Relaxed structures: Fm-3m LiF(100) on I4/mmm Ba2SnO4(001)

9 cells of LiF(100) on 4 of Ba2SnO4(001), with [01-1] along [010]; the film is strained by −1.5% and −1.5% in the plane and +1.3% along its normal. The learned potential PET-MAD placed the film on the substrate, for up to three pairs of terminations. DFT then relaxed up to 6 Å on each side of the interface, with the rest of the substrate held and the rest of the film rigid, and the same atoms of each slab alone.

The interface (24 Ba, 81 F, 81 Li, 48 O and 12 Sn atoms), relaxed in r2SCAN+rVV10:
246
Lattice="8.2876 0 0 0 8.2876 0 0 0 50.4" pbc="T T F"
O 4.139 0.004 7.111
O 8.283 0.004 7.111
O 4.139 4.147 7.111
O 8.283 4.147 7.111
Ba 2.072 2.072 7.208
Ba 6.216 2.072 7.208
Ba 2.072 6.216 7.208
Ba 6.216 6.216 7.208
Sn 4.14 0.001 9.15
Sn 8.284 0.001 9.15
Sn 4.14 4.145 9.15
Sn 8.284 4.145 9.15
O 2.069 0.001 9.152
O 6.213 0.001 9.152
O 4.142 2.074 9.153
O 8.286 2.074 9.153
O 2.069 4.144 9.152
O 6.213 4.144 9.152
O 4.142 6.217 9.153
O 8.286 6.217 9.153
Ba 2.067 2.071 11.095
Ba 6.211 2.071 11.095
Ba 2.067 6.215 11.095
Ba 6.211 6.215 11.095
O -0.001 0.005 11.219
O 4.143 0.005 11.219
O -0.001 4.149 11.219
O 4.143 4.149 11.219
O 2.072 2.072 13.715
O 6.216 2.072 13.715
O 2.072 6.216 13.715
O 6.216 6.216 13.715
Ba 0 0 13.84
Ba 4.144 0 13.84
Ba 0 4.144 13.84
Ba 4.144 4.144 13.84
O 2.072 0 15.786
O 6.216 0 15.786
O 0 2.072 15.786
Sn 2.072 2.072 15.786
O 4.144 2.072 15.786
Sn 6.216 2.072 15.786
O 2.072 4.144 15.786
O 6.216 4.144 15.786
O 0 6.216 15.786
Sn 2.072 6.216 15.786
O 4.144 6.216 15.786
Sn 6.216 6.216 15.786
Ba 0 0 17.732
Ba 4.144 0 17.732
Ba 0 4.144 17.732
Ba 4.144 4.144 17.732
O 2.072 2.072 17.857
O 6.216 2.072 17.857
O 2.072 6.216 17.857
O 6.216 6.216 17.857
O 4.16 0.001 20.34
O 8.278 0 20.34
O 4.197 4.144 20.372
O 8.241 4.145 20.372
Ba 2.074 2.08 20.468
Ba 6.218 2.088 20.48
Ba 2.074 6.207 20.468
Ba 6.218 6.198 20.48
O 2.075 0 22.347
Sn 4.155 0 22.398
O 6.219 0 22.417
Sn 8.283 0 22.398
O 4.158 2.079 22.421
O 8.28 2.08 22.421
O 2.075 4.144 22.367
O 4.159 6.208 22.422
O 8.28 6.209 22.422
Sn 0.006 4.144 22.452
Sn 4.144 4.144 22.451
O 6.22 4.144 22.556
Ba 2.074 2.008 24.303
Ba 2.074 6.28 24.304
O 0.014 0.002 24.429
O 4.138 0.001 24.429
Ba 6.217 2.031 24.397
Ba 6.216 6.258 24.397
O 0.103 4.144 24.512
O 4.049 4.144 24.511
Li 0.464 4.141 26.392
Li 3.694 4.141 26.393
F 2.084 2.696 26.928
F 2.083 5.585 26.929
F 4.907 2.705 27.067
F 7.549 2.705 27.07
F 4.906 5.574 27.069
F 7.549 5.573 27.075
F 2.083 8.283 27.109
Li 0.648 1.328 27.218
Li 3.519 1.328 27.215
Li 0.65 6.949 27.223
Li 3.519 6.95 27.219
Li 6.226 4.139 27.29
F 4.897 8.283 27.313
F 7.561 8.283 27.317
Li 6.229 1.333 27.439
Li 6.228 6.945 27.441
Li 2.084 2.83 29.018
Li 2.084 5.451 29.026
F 0.715 1.393 29.166
F 3.454 1.393 29.165
Li 4.8 2.79 29.205
Li 7.655 2.79 29.203
F 0.703 4.14 29.204
F 3.466 4.14 29.203
F 6.227 4.139 29.172
Li 4.8 5.49 29.204
Li 7.654 5.489 29.199
F 0.715 6.887 29.168
F 3.454 6.888 29.166
Li 2.084 8.285 29.191
F 6.228 1.403 29.273
F 6.227 6.877 29.274
Li 4.826 8.284 29.27
Li 7.629 8.284 29.271
Li 0.72 1.398 31.214
Li 3.447 1.398 31.214
Li 6.227 1.391 31.233
F 2.084 2.756 31.222
F 4.843 2.764 31.214
F 7.613 2.764 31.214
Li 0.725 4.14 31.198
Li 3.44 4.139 31.199
Li 6.228 4.14 31.225
F 2.084 5.525 31.221
F 4.843 5.517 31.214
F 7.613 5.516 31.214
Li 0.72 6.883 31.214
Li 3.448 6.883 31.215
Li 6.227 6.889 31.234
F 2.084 8.285 31.193
F 4.834 8.284 31.217
F 7.622 8.284 31.217
F 0.703 1.378 33.227
F 3.465 1.378 33.227
F 6.228 1.378 33.227
Li 2.084 2.76 33.227
Li 4.847 2.76 33.227
Li 7.609 2.76 33.227
F 0.703 4.141 33.227
F 3.465 4.141 33.227
F 6.228 4.141 33.227
Li 2.084 5.522 33.227
Li 4.847 5.522 33.227
Li 7.609 5.522 33.227
F 0.703 6.903 33.227
F 3.465 6.903 33.227
F 6.228 6.903 33.227
Li 2.084 8.285 33.227
Li 4.847 8.285 33.227
Li 7.609 8.285 33.227
Li 0.703 1.378 35.235
Li 3.465 1.378 35.235
Li 6.228 1.378 35.235
F 2.084 2.76 35.235
F 4.847 2.76 35.235
F 7.609 2.76 35.235
Li 0.703 4.141 35.235
Li 3.465 4.141 35.235
Li 6.228 4.141 35.235
F 2.084 5.522 35.235
F 4.847 5.522 35.235
F 7.609 5.522 35.235
Li 0.703 6.903 35.235
Li 3.465 6.903 35.235
Li 6.228 6.903 35.235
F 2.084 8.285 35.235
F 4.847 8.285 35.235
F 7.609 8.285 35.235
F 0.703 1.378 37.243
F 3.465 1.378 37.243
F 6.228 1.378 37.243
Li 2.084 2.76 37.243
Li 4.847 2.76 37.243
Li 7.609 2.76 37.243
F 0.703 4.141 37.243
F 3.465 4.141 37.243
F 6.228 4.141 37.243
Li 2.084 5.522 37.243
Li 4.847 5.522 37.243
Li 7.609 5.522 37.243
F 0.703 6.903 37.243
F 3.465 6.903 37.243
F 6.228 6.903 37.243
Li 2.084 8.285 37.243
Li 4.847 8.285 37.243
Li 7.609 8.285 37.243
Li 0.703 1.378 39.251
Li 3.465 1.378 39.251
Li 6.228 1.378 39.251
F 2.084 2.76 39.251
F 4.847 2.76 39.251
F 7.609 2.76 39.251
Li 0.703 4.141 39.251
Li 3.465 4.141 39.251
Li 6.228 4.141 39.251
F 2.084 5.522 39.251
F 4.847 5.522 39.251
F 7.609 5.522 39.251
Li 0.703 6.903 39.251
Li 3.465 6.903 39.251
Li 6.228 6.903 39.251
F 2.084 8.285 39.251
F 4.847 8.285 39.251
F 7.609 8.285 39.251
F 0.706 1.378 41.263
F 3.468 1.378 41.263
F 6.231 1.378 41.263
Li 2.087 2.76 41.271
Li 4.85 2.76 41.271
Li 7.613 2.76 41.271
F 0.706 4.14 41.263
F 3.468 4.14 41.263
F 6.231 4.14 41.263
Li 2.087 5.523 41.271
Li 4.85 5.523 41.271
Li 7.613 5.523 41.271
F 0.706 6.903 41.263
F 3.468 6.903 41.263
F 6.231 6.903 41.263
Li 2.087 8.285 41.271
Li 4.85 8.285 41.271
Li 7.613 8.285 41.271
Li 0.705 1.376 43.225
Li 3.468 1.376 43.225
Li 6.23 1.376 43.225
Li 0.705 4.139 43.225
Li 3.468 4.139 43.225
Li 6.23 4.139 43.225
Li 0.705 6.901 43.225
Li 3.468 6.901 43.225
Li 6.23 6.901 43.225
F 2.089 2.759 43.308
F 4.851 2.759 43.308
F 7.614 2.759 43.308
F 2.089 5.522 43.308
F 4.851 5.522 43.308
F 7.614 5.522 43.308
F 2.089 8.284 43.308
F 4.851 8.284 43.308
F 7.614 8.284 43.308

The strained slab of Fm-3m LiF(100) alone (81 F and 81 Li atoms), relaxed in r2SCAN+rVV10:
162
Lattice="8.2876 0 0 0 8.2876 0 0 0 30.24" pbc="T T F"
Li 0.706 1.377 7.122
Li 3.466 1.377 7.121
Li 6.229 1.378 7.12
F 2.087 2.76 7.062
F 4.849 2.76 7.061
F 7.612 2.76 7.061
Li 0.705 4.141 7.119
Li 3.468 4.141 7.12
Li 6.231 4.14 7.12
F 2.087 5.523 7.061
F 4.849 5.523 7.061
F 7.612 5.522 7.061
Li 0.705 6.904 7.12
Li 3.467 6.904 7.121
Li 6.23 6.903 7.12
F 2.087 8.286 7.061
F 4.849 8.285 7.061
F 7.612 8.285 7.061
F 0.705 1.379 9.093
F 3.468 1.379 9.093
F 6.23 1.379 9.093
Li 2.085 2.76 9.08
Li 4.849 2.761 9.08
Li 7.611 2.76 9.081
F 0.705 4.142 9.093
F 3.468 4.142 9.093
F 6.23 4.142 9.093
Li 2.085 5.523 9.081
Li 4.848 5.523 9.082
Li 7.61 5.522 9.081
F 0.705 6.904 9.093
F 3.468 6.904 9.093
F 6.23 6.904 9.093
Li 2.085 8.285 9.087
Li 4.848 8.286 9.081
Li 7.61 8.285 9.081
Li 0.703 1.379 11.102
Li 3.466 1.38 11.1
Li 6.229 1.379 11.102
F 2.086 2.761 11.102
F 4.848 2.761 11.102
F 7.611 2.761 11.103
Li 0.703 4.142 11.103
Li 3.466 4.142 11.102
Li 6.228 4.141 11.102
F 2.085 5.524 11.103
F 4.848 5.523 11.103
F 7.61 5.523 11.103
Li 0.702 6.904 11.103
Li 3.466 6.904 11.103
Li 6.228 6.905 11.103
F 2.086 8.286 11.102
F 4.848 8.286 11.102
F 7.611 8.286 11.103
F 0.703 1.38 13.113
F 3.466 1.38 13.113
F 6.228 1.38 13.113
Li 2.084 2.761 13.113
Li 4.847 2.761 13.113
Li 7.609 2.761 13.113
F 0.703 4.142 13.113
F 3.466 4.142 13.113
F 6.228 4.142 13.113
Li 2.084 5.524 13.113
Li 4.847 5.524 13.113
Li 7.609 5.524 13.113
F 0.703 6.905 13.113
F 3.466 6.905 13.113
F 6.228 6.905 13.113
Li 2.084 8.286 13.113
Li 4.847 8.286 13.113
Li 7.609 8.286 13.113
Li 0.703 1.38 15.121
Li 3.466 1.38 15.121
Li 6.228 1.38 15.121
F 2.084 2.761 15.121
F 4.847 2.761 15.121
F 7.609 2.761 15.121
Li 0.703 4.142 15.121
Li 3.466 4.142 15.121
Li 6.228 4.142 15.121
F 2.084 5.524 15.121
F 4.847 5.524 15.121
F 7.609 5.524 15.121
Li 0.703 6.905 15.121
Li 3.466 6.905 15.121
Li 6.228 6.905 15.121
F 2.084 8.286 15.121
F 4.847 8.286 15.121
F 7.609 8.286 15.121
F 0.703 1.38 17.129
F 3.466 1.38 17.129
F 6.228 1.38 17.129
Li 2.084 2.761 17.129
Li 4.847 2.761 17.129
Li 7.609 2.761 17.129
F 0.703 4.142 17.129
F 3.466 4.142 17.129
F 6.228 4.142 17.129
Li 2.084 5.524 17.129
Li 4.847 5.524 17.129
Li 7.609 5.524 17.129
F 0.703 6.905 17.129
F 3.466 6.905 17.129
F 6.228 6.905 17.129
Li 2.084 8.286 17.129
Li 4.847 8.286 17.129
Li 7.609 8.286 17.129
Li 0.703 1.38 19.137
Li 3.466 1.38 19.137
Li 6.228 1.38 19.137
F 2.084 2.761 19.137
F 4.847 2.761 19.137
F 7.609 2.761 19.137
Li 0.703 4.142 19.137
Li 3.466 4.142 19.137
Li 6.228 4.142 19.137
F 2.084 5.524 19.137
F 4.847 5.524 19.137
F 7.609 5.524 19.137
Li 0.703 6.905 19.137
Li 3.466 6.905 19.137
Li 6.228 6.905 19.137
F 2.084 8.286 19.137
F 4.847 8.286 19.137
F 7.609 8.286 19.137
F 0.706 1.379 21.149
F 3.468 1.379 21.149
F 6.231 1.379 21.149
F 0.706 4.142 21.149
F 3.468 4.142 21.149
F 6.231 4.142 21.149
F 0.706 6.905 21.149
F 3.468 6.905 21.149
F 6.231 6.905 21.149
Li 2.088 -0.001 21.157
Li 4.85 -0.001 21.157
Li 7.613 -0.001 21.157
Li 2.088 2.762 21.157
Li 4.85 2.762 21.157
Li 7.613 2.762 21.157
Li 2.088 5.524 21.157
Li 4.85 5.524 21.157
Li 7.613 5.524 21.157
Li 0.705 1.378 23.111
Li 3.468 1.378 23.111
Li 6.23 1.378 23.111
Li 0.705 4.14 23.111
Li 3.468 4.14 23.111
Li 6.23 4.14 23.111
Li 0.705 6.903 23.111
Li 3.468 6.903 23.111
Li 6.23 6.903 23.111
F 2.089 2.761 23.194
F 4.851 2.761 23.194
F 7.614 2.761 23.194
F 2.089 5.523 23.194
F 4.851 5.523 23.194
F 7.614 5.523 23.194
F 2.089 8.286 23.194
F 4.851 8.286 23.194
F 7.614 8.286 23.194
